Relaxed surfaces of ZnBeTe2 (Pna21)

Miller indices refer to the conventional cell with roughly a = 7.2 Å, b = 8.3 Å, c = 6.8 Å. A slab's termination, or an adsorbate's site, needn't be the most stable one. Unless it was free, the lattice is the bulk crystal's, which may come from another functional.

A (110) slab (16 Be, 32 Te and 16 Zn atoms), relaxed in r2SCAN:
64
Lattice="6.8384 0 0 0 21.936 0 0 0 25.6177" pbc="T T F"
Te 2.44 19.058 7.025
Te 5.845 16.862 7.481
Be 0.204 18.882 7.753
Be 3.601 17.317 8.093
Te 2.46 1.213 8.218
Te 2.413 12.134 8.218
Te 6.077 9.667 8.719
Te 5.984 20.734 8.849
Zn 3.264 20.752 8.877
Be 0.31 0.878 9.019
Be 0.229 11.784 9.049
Zn 3.647 10.187 9.35
Te 2.71 5.244 9.693
Zn 6.78 16.039 9.787
Te 2.597 16.12 9.902
Zn 3.261 2.718 10.208
Zn 3.351 13.572 10.199
Te 5.981 2.532 10.303
Te 6.015 13.531 10.319
Zn 0.317 4.85 10.401
Zn 6.775 9.018 11.17
Te 2.593 19.907 11.332
Zn 6.789 19.93 11.296
Te 2.593 8.905 11.367
Be 3.363 6.536 11.638
Be 3.357 17.6 11.729
Te 5.849 6.599 11.802
Te 5.827 17.527 11.779
Te 2.403 12.738 12.548
Te 2.412 1.785 12.563
Be 6.778 1.879 12.565
Be 6.765 12.85 12.581
Be 3.346 21.502 13.037
Be 3.358 10.537 13.053
Te 5.832 10.631 13.055
Te 5.822 21.614 13.07
Te 2.43 5.818 13.815
Te 2.408 16.825 13.838
Be 6.776 16.752 13.888
Be 6.783 5.88 13.98
Te 6.012 3.511 14.25
Zn 3.37 14.423 14.322
Te 6.012 14.445 14.286
Zn 3.356 3.398 14.447
Zn 3.736 7.566 15.216
Te 2.562 9.884 15.315
Te 2.596 20.822 15.298
Zn 6.681 9.698 15.409
Zn 6.77 20.78 15.419
Te 6.016 18.232 15.715
Zn 3.361 18.313 15.83
Te 6.129 7.172 15.925
Zn 0.228 2.23 16.268
Be 3.648 0.632 16.569
Be 3.729 11.539 16.599
Zn 6.684 13.6 16.741
Te 2.565 13.618 16.769
Te 2.658 2.749 16.899
Te 5.832 0.282 17.4
Te 5.879 11.204 17.399
Be 0.181 17.035 17.525
Be 3.623 15.47 17.864
Te 2.426 17.49 18.137
Te 5.859 15.294 18.592
